Relaxed surfaces of CuBiCl4 (I41/a)

Miller indices refer to the conventional cell with roughly a = 6.5 Å, c = 13.2 Å. A slab's termination, or an adsorbate's site, needn't be the most stable one. Unless it was free, the lattice is the bulk crystal's, which may come from another functional.

A (101) slab with CO added as an adsorbate (Bi4CCl16Cu4O), relaxed in r2SCAN with the first 18 atoms held:
26
Lattice="6.4117 0 0 -3.2058 7.5107 0 0 0 25.5964" pbc="T T F"
Cl 0.089 3.083 5.929
Cu 5.02 1.901 7.124
Cl -0.723 6.089 7.08
Cl 2.608 7.297 7.519
Cl 2.912 2.092 7.709
Bi 1.228 4.448 7.871
Bi -1.719 7.387 9.296
Cl -0.029 2.73 9.404
Cl 3.685 4.945 9.743
Cl 0.505 6.025 10.229
Cu 4.704 3.26 10.932
Cl 3.043 1.8 11.349
Cl 0.163 0.237 11.747
Cu 1.707 6.288 12.165
Cl -0.505 3.523 12.867
Cl 2.727 4.603 13.353
Cl 0.029 6.818 13.692
Bi 1.719 2.161 13.8
Bi -1.27 5.09 15.249
Cl -2.886 7.453 15.401
Cl 3.808 2.231 15.562
Cu 4.601 0.092 15.894
Cl 0.691 3.423 16.044
Cl -0.049 6.465 17.169
C 3.518 4.869 17.628
O 2.998 4.859 18.623
